Relaxed point defects in CdS (P63mc)

Each is one defect in a periodic cell, named by the atoms that it adds and removes. Nearby atoms may have rearranged, and its site needn't be the most stable one. Unless it was free, the lattice is the bulk crystal's, which may come from another functional.

Fe in place of one Cd atom (Cd23FeS24, atomic moments summing to 3.7 μB), relaxed in r2SCAN+rVV10:
48
Lattice="8.2896 0 -6.7334 -4.1448 7.179 -6.7334 4.1448 7.179 6.7334" pbc="T T T"
S 4.119 4.774 -7.57
S 6.199 8.349 -7.591
S 2.045 8.383 -7.587
Cd 6.22 5.939 -6.763
Cd 4.194 2.378 -6.73
Fe 8.281 2.396 -6.731
Cd -2.1 6.007 -6.72
Cd 2.047 5.983 -6.737
Cd 4.134 9.567 -6.735
Cd 8.277 9.55 -6.745
S 8.3 2.405 -4.369
S 4.142 2.388 -4.187
S -2.049 5.982 -4.17
S 2.058 5.98 -4.192
S 6.221 5.983 -4.217
S 0.011 9.575 -4.221
S 4.154 9.58 -4.196
S 8.314 9.567 -4.201
S 6.23 13.179 -4.221
Cd 6.26 1.226 -3.404
Cd 4.147 4.793 -3.38
Cd 8.293 4.763 -3.401
Cd -2.087 8.405 -3.405
Cd 2.079 8.378 -3.371
Cd 6.236 8.375 -3.381
Cd 4.159 11.986 -3.382
Cd 8.291 11.968 -3.38
Cd 2.064 1.211 -3.321
Cd 0.009 4.759 -3.315
S 8.297 4.786 -0.856
S 1.9 1.255 -0.774
S -0.008 4.622 -0.756
S 4.14 4.782 -0.836
S 2.062 8.337 -0.831
S 6.252 8.376 -0.84
S 10.515 8.453 -0.783
S -0.002 11.95 -0.838
S 4.11 11.977 -0.84
Cd 4.082 2.374 -0.033
Cd 2.04 5.936 0.009
Cd 6.216 5.978 -0.008
Cd 10.372 6.017 -0.038
Cd 4.147 9.562 -0.038
S 6.225 6.006 2.537
S 4.161 9.577 2.5
S 2.076 6.004 2.553
Cd 4.157 4.787 3.351
Cd 2.107 8.401 3.398

Fe in place of one Cd atom (Cd23FeS24, charge +2, atomic moments summing to 2.1 μB), loosely relaxed in r2SCAN+rVV10:
48
Lattice="8.2896 0 -6.7334 -4.1448 7.179 -6.7334 4.1448 7.179 6.7334" pbc="T T T"
S 4.125 4.767 -7.563
S 2.058 8.385 -7.599
S 6.19 8.368 -7.613
Cd 6.2 5.971 -6.757
Cd 4.204 2.391 -6.693
Cd 2.061 5.981 -6.723
Cd 8.28 9.535 -6.723
Cd 4.132 9.587 -6.719
S 8.27 2.402 -4.461
S 4.144 2.392 -4.154
S -2.059 5.981 -4.164
S 2.04 5.978 -4.18
S 6.209 6 -4.222
S -0.014 9.567 -4.248
S 4.147 9.586 -4.187
S 8.321 9.556 -4.177
S 6.234 13.177 -4.244
Cd 6.253 1.202 -3.402
Cd 4.139 4.814 -3.379
Cd 8.273 4.78 -3.423
Cd -2.096 8.404 -3.419
Cd 2.06 8.383 -3.377
Cd 6.226 8.388 -3.357
Cd 0.013 11.942 -3.381
Cd 4.153 11.992 -3.381
Cd 8.283 11.96 -3.373
Cd 0.003 4.757 -3.312
S 8.306 4.801 -0.878
S 1.876 1.252 -0.759
S 4.13 4.779 -0.837
S 2.059 8.326 -0.838
S 6.279 8.374 -0.821
S 0.007 11.93 -0.838
S 4.124 11.982 -0.84
S -0.023 4.583 -0.732
S 10.581 8.512 -0.747
Cd 4.093 2.374 -0.058
Cd 4.155 9.562 -0.06
Fe 0.031 2.401 -0.02
Cd 2.063 5.946 0.031
Cd 6.213 5.97 -0.008
Cd 10.393 5.995 -0.05
Cd 2.05 13.152 0.024
S 6.214 5.996 2.535
S 4.158 9.585 2.499
S 2.079 5.997 2.568
Cd 2.124 8.4 3.402
Cd 6.195 8.378 3.378

Fe in place of one Cd atom (Cd23FeS24, charge +4, atomic moments summing to 2.3 μB), relaxed in r2SCAN+rVV10:
48
Lattice="8.2896 0 -6.7334 -4.1448 7.179 -6.7334 4.1448 7.179 6.7334" pbc="T T T"
S 4.134 4.776 -7.582
S 6.219 8.344 -7.597
S 2.062 8.387 -7.596
Cd 6.223 5.942 -6.781
Cd 4.164 2.407 -6.693
Fe 8.288 2.392 -6.726
Cd -2.103 6.005 -6.694
Cd 2.074 5.988 -6.727
Cd 4.157 9.561 -6.728
Cd 8.29 9.561 -6.729
S 8.288 2.397 -4.439
S 4.134 2.392 -4.165
S -2.069 5.989 -4.164
S 2.054 5.981 -4.187
S 6.224 5.972 -4.246
S 0.002 9.586 -4.229
S 4.151 9.57 -4.195
S 8.305 9.551 -4.189
S 6.219 13.164 -4.227
Cd 2.028 1.219 -3.35
Cd 6.222 1.186 -3.396
Cd -0.007 4.747 -3.364
Cd 4.148 4.808 -3.386
Cd 8.277 4.783 -3.395
Cd -2.069 8.398 -3.394
Cd 2.064 8.384 -3.377
Cd 6.218 8.351 -3.375
Cd 8.278 11.949 -3.384
Cd 0.019 11.968 -3.37
Cd 4.145 11.964 -3.366
S 8.305 4.781 -0.863
S 0.01 4.536 -0.755
S 4.153 4.796 -0.847
S 2.054 8.327 -0.838
S 6.255 8.38 -0.836
S 10.56 8.498 -0.755
S 0.009 11.962 -0.835
S 4.109 12.012 -0.83
S 1.858 1.309 -0.747
Cd 4.139 9.579 -0.075
Cd 4.132 2.407 -0.028
Cd 2.079 5.946 0.031
Cd 6.233 5.985 0.009
Cd 10.379 5.989 -0.021
S 6.227 6.009 2.547
S 4.139 9.573 2.476
S 2.076 5.988 2.564
Cd 2.102 8.39 3.375

Fe in place of one Cd atom (Cd23FeS24, charge -2), loosely relaxed in r2SCAN+rVV10:
48
Lattice="8.2896 0 -6.7334 -4.1448 7.179 -6.7334 4.1448 7.179 6.7334" pbc="T T T"
Cd 6.107 8.469 -10.195
Cd 4.168 4.81 -10.107
S 2.048 8.354 -7.65
S 4.145 4.763 -7.557
S 6.185 8.326 -7.628
Fe 8.132 2.326 -6.905
Cd 6.315 5.9 -6.784
Cd 2.054 5.969 -6.753
Cd 8.243 9.554 -6.755
Cd -2.092 6.126 -6.744
Cd 4.111 9.53 -6.742
S 8.293 2.405 -4.688
S 4.124 2.375 -4.157
S -2.019 5.997 -4.17
S 2.047 5.962 -4.19
S 6.242 5.966 -4.222
S -0.005 9.584 -4.223
S 4.152 9.566 -4.193
S 8.323 9.574 -4.192
S 6.228 13.171 -4.22
Cd 6.338 1.271 -3.479
Cd 8.306 4.639 -3.448
Cd 4.16 4.793 -3.365
Cd 2.054 8.374 -3.379
Cd 6.245 8.357 -3.377
Cd 4.152 11.981 -3.371
Cd 10.397 8.388 -3.29
Cd 2.045 1.23 -3.211
Cd 0.006 4.752 -3.229
S 8.26 4.74 -0.887
S 4.12 4.78 -0.82
S 2.032 8.344 -0.84
S 6.206 8.354 -0.84
S 0.013 11.965 -0.822
S 4.091 11.975 -0.829
S 1.787 1.408 -0.672
S 0.063 4.473 -0.675
S 10.429 8.42 -0.74
Cd 4.063 2.335 -0.059
Cd 2.003 5.933 0.015
Cd 6.208 5.953 0.002
Cd 10.329 5.976 -0.048
Cd 8.289 9.538 0.028
Cd 4.113 9.554 -0.032
S 4.156 9.579 2.507
S 2.066 6.004 2.572
S 6.225 6.037 2.56
Cd 4.152 4.795 3.361

Fe in place of one Cd atom (Cd23FeS24, charge -1, atomic moments summing to 2.9 μB), relaxed in r2SCAN+rVV10:
48
Lattice="8.2896 0 -6.7334 -4.1448 7.179 -6.7334 4.1448 7.179 6.7334" pbc="T T T"
Cd 4.155 4.798 -10.115
Cd 6.166 8.409 -10.141
S 4.128 4.773 -7.571
S 6.205 8.342 -7.583
S 2.045 8.379 -7.582
Cd 6.258 5.919 -6.779
Fe 8.278 2.383 -6.737
Cd 2.056 5.978 -6.743
Cd -2.098 6.054 -6.739
Cd 4.133 9.557 -6.738
Cd 8.278 9.558 -6.75
S 8.298 2.408 -4.38
S 4.143 2.386 -4.19
S -2.043 5.983 -4.189
S 2.067 5.976 -4.197
S 6.229 5.984 -4.223
S 0 9.577 -4.208
S 4.152 9.579 -4.195
S 8.316 9.57 -4.202
S 6.227 13.175 -4.219
Cd 6.282 1.238 -3.405
Cd 8.297 4.738 -3.408
Cd 4.156 4.787 -3.375
Cd 2.069 8.373 -3.376
Cd 6.238 8.373 -3.381
Cd 4.157 11.987 -3.377
Cd 2.067 1.22 -3.293
Cd 0.009 4.766 -3.29
S 8.298 4.779 -0.855
S 1.895 1.286 -0.769
S 0.001 4.591 -0.763
S 4.14 4.782 -0.828
S 2.057 8.334 -0.834
S 6.238 8.38 -0.841
S 10.517 8.458 -0.779
S -0.003 11.96 -0.829
S 4.105 11.978 -0.836
Cd 4.067 2.358 -0.034
Cd 2.015 5.921 -0.002
Cd 6.217 5.979 -0.011
Cd 10.361 6.046 -0.044
Cd 8.358 9.535 -0.01
Cd 4.136 9.561 -0.03
S 6.223 6.011 2.536
S 4.16 9.579 2.501
S 2.075 6.009 2.553
Cd 4.154 4.792 3.358
Cd 2.11 8.401 3.426

Fe in place of one Cd atom (Cd23FeS24, charge +3, atomic moments summing to 1 μB), loosely relaxed in r2SCAN+rVV10:
48
Lattice="8.2896 0 -6.7334 -4.1448 7.179 -6.7334 4.1448 7.179 6.7334" pbc="T T T"
Cd 2.062 8.343 -10.135
S 4.129 4.76 -7.585
S 6.207 8.349 -7.608
S 2.059 8.389 -7.614
Cd 6.168 5.957 -6.767
Cd 4.127 2.427 -6.667
Fe 8.276 2.385 -6.721
Cd 2.065 5.992 -6.725
Cd 8.29 9.539 -6.717
Cd 4.144 9.571 -6.717
Cd 6.241 13.107 -6.745
S 8.294 2.374 -4.584
S 6.232 5.973 -4.254
S 2.058 5.983 -4.182
S 8.318 9.544 -4.173
S 0.007 9.576 -4.245
S 4.156 9.579 -4.196
S 6.228 13.167 -4.238
S 4.145 2.394 -4.143
S -2.061 5.975 -4.145
Cd 0.027 4.736 -3.416
Cd 4.157 4.821 -3.394
Cd 8.289 4.835 -3.404
Cd -2.008 8.371 -3.39
Cd 2.087 8.38 -3.379
Cd 6.225 8.37 -3.381
Cd 0.043 11.948 -3.372
Cd 8.272 11.943 -3.389
Cd 4.156 11.968 -3.363
S 4.153 4.797 -0.859
S 8.301 4.788 -0.884
S 2.045 8.313 -0.842
S 6.279 8.357 -0.841
S 0.005 11.948 -0.839
S 4.113 12.012 -0.825
S 1.739 1.384 -0.685
S 0.013 4.389 -0.725
S 10.67 8.57 -0.71
Cd 4.151 9.561 -0.106
Cd 4.167 2.442 -0.022
Cd 6.23 5.978 0.025
Cd 2.133 5.964 0.051
Cd 2.031 13.126 0.06
S 4.148 9.565 2.465
S 2.098 5.978 2.572
S 6.236 6.012 2.569
Cd 2.117 8.394 3.342
Cd 6.18 8.4 3.337

Fe in place of one Cd atom (Cd47FeS48, charge +1, atomic moments summing to 4.5 μB), relaxed in r2SCAN+rVV10:
96
Lattice="0 0 13.4667 12.4345 7.179 0 0 14.3581 0" pbc="T T T"
Cd 4.107 2.404 0
Cd 2.066 5.937 0.019
Cd 6.217 5.978 0.001
Cd 8.32 9.583 0.015
Fe 12.432 9.566 0.01
Cd 10.345 13.119 0
Cd 2.032 13.165 0.018
Cd 6.203 13.158 0.002
Cd 12.429 16.734 0.002
S 0.004 2.394 2.308
S 4.137 2.396 2.528
S 2.072 5.969 2.54
S 6.224 5.985 2.537
S 10.375 5.993 2.522
S 0.001 9.568 2.538
S 4.147 9.57 2.534
S 8.306 9.576 2.537
S 10.363 13.147 2.527
S 2.065 13.17 2.538
S 6.213 13.163 2.538
S 8.293 16.752 2.526
Cd 2.076 1.203 3.336
Cd 10.374 8.375 3.335
Cd 12.43 11.963 3.335
Cd 4.16 4.787 3.382
Cd 2.074 8.377 3.38
Cd 6.22 8.376 3.378
Cd 4.145 11.962 3.38
Cd 8.281 11.972 3.381
Cd 6.221 15.557 3.372
Cd 10.361 15.55 3.371
Cd 8.3 19.147 3.368
Cd 12.43 19.135 3.378
S 2.059 1.207 5.861
S -0.001 4.766 5.86
S 4.142 4.78 5.918
S 8.302 4.792 5.907
S 2.074 8.366 5.917
S 6.227 8.379 5.916
S 10.385 8.385 5.86
S 4.137 11.967 5.917
S 8.298 11.963 5.918
S 10.363 15.541 5.91
S 6.209 15.559 5.91
S 12.433 19.149 5.916
Cd 0.005 2.394 6.718
Cd 4.134 2.387 6.745
Cd 2.062 5.97 6.739
Cd 6.222 5.981 6.734
Cd 10.367 5.998 6.742
Cd -0.001 9.569 6.734
Cd 4.147 9.57 6.745
Cd 8.307 9.566 6.737
Cd 2.069 13.176 6.738
Cd 6.217 13.162 6.734
Cd 10.376 13.151 6.745
Cd 8.292 16.751 6.73
S 0.009 2.393 9.256
S 2.052 5.967 9.292
S 6.222 5.983 9.274
S 10.367 6.009 9.297
S 0.005 9.565 9.274
S 4.148 9.568 9.287
S 8.317 9.555 9.291
S 10.389 13.142 9.3
S 2.076 13.186 9.292
S 6.215 13.16 9.274
S 4.125 16.736 9.3
S 8.294 16.749 9.272
Cd 2.053 1.205 10.123
Cd 0.008 4.756 10.126
Cd 4.15 4.788 10.083
Cd 2.074 8.368 10.103
Cd 6.225 8.375 10.1
Cd 10.394 8.394 10.109
Cd 0.005 11.959 10.077
Cd 4.144 11.963 10.099
Cd 8.288 11.962 10.077
Cd 10.365 15.549 10.091
Cd 6.221 15.553 10.093
Cd 8.294 19.143 10.09
S 4.134 4.779 12.622
S 8.317 4.814 12.636
S 2.056 8.324 12.647
S 6.259 8.382 12.645
S 4.103 11.988 12.645
S 8.282 11.955 12.618
S 10.366 15.504 12.637
S 6.17 15.558 12.639
S 12.432 19.137 12.618
S 1.876 1.294 12.717
S 10.553 8.486 12.709
S 12.428 11.739 12.72
Cd 4.141 9.562 13.459
Cd 8.284 16.748 13.452
Cd 10.392 20.355 13.46
